Relaxed structures: RuAl(110) on HfO2(110) (polar orthorhombic hafnia structure)

The metal film is strained to fit the substrate, and the learned potential PET-MAD placed it. DFT then relaxed the substrate's upper half and the film's two nearest planes, with the rest of the film rigid.

The substrate's slab alone (12 Hf and 24 O atoms), relaxed in r2SCAN+rVV10:
36
Lattice="0 5.0449 0 -7.2482 0 0 0 0 28.8903" pbc="T T F"
O -2.454 1.201 5.5
O -6.848 3.395 5.515
O -2.361 3.814 5.671
Hf -4.039 0.007 5.947
O -5.944 0.827 6.04
Hf -0.706 4.971 5.973
O -4.441 3.233 6.797
Hf -6.286 2.542 7.247
Hf -2.484 2.509 7.228
O -0.796 1.267 7.596
O -3.631 0.718 7.706
O -0.757 3.81 7.702
O -5.897 1.255 9.059
O -3.083 3.217 9.101
O -5.811 3.787 9.154
Hf -0.362 0.016 9.394
Hf -4.152 5.023 9.566
O -2.184 0.693 9.977
O -0.677 3.215 10.413
Hf -5.964 2.501 10.815
Hf -2.507 2.54 10.987
O -4.307 1.265 11.227
O -7.035 0.695 11.28
O -4.221 3.778 11.321
O -2.113 1.29 12.678
O -6.484 3.242 12.676
O -2.074 3.791 12.784
Hf -3.831 0.022 13.134
Hf -0.384 5.033 13.153
O -5.676 0.713 13.584
O -4.173 3.352 14.342
Hf -6.078 2.53 14.434
Hf -2.164 2.451 14.407
O -0.508 1.293 14.709
O -3.27 0.875 14.865
O -0.415 3.726 14.882

The strained film alone (12 Al and 12 Ru atoms), relaxed in r2SCAN+rVV10:
24
Lattice="0 5.0449 0 -7.2482 0 0 0 0 28.8903" pbc="T T F"
Al -5.287 0.538 17.169
Ru -0.455 1.379 17.156
Al -2.871 2.22 17.169
Ru -5.287 3.061 17.156
Al -0.455 3.901 17.169
Ru -2.871 4.742 17.156
Al -1.663 0.538 19.279
Ru -4.079 1.379 19.279
Al -6.495 2.219 19.279
Ru -1.663 3.06 19.279
Al -4.079 3.901 19.279
Ru -6.495 4.742 19.279
Al -5.288 0.538 21.382
Ru -0.455 1.379 21.382
Al -2.872 2.22 21.382
Ru -5.288 3.06 21.382
Al -0.455 3.901 21.382
Ru -2.871 4.742 21.382
Al -1.663 0.538 23.487
Ru -4.08 1.379 23.487
Al -6.496 2.22 23.487
Ru -1.663 3.06 23.487
Al -4.08 3.901 23.487
Ru -6.496 4.742 23.487
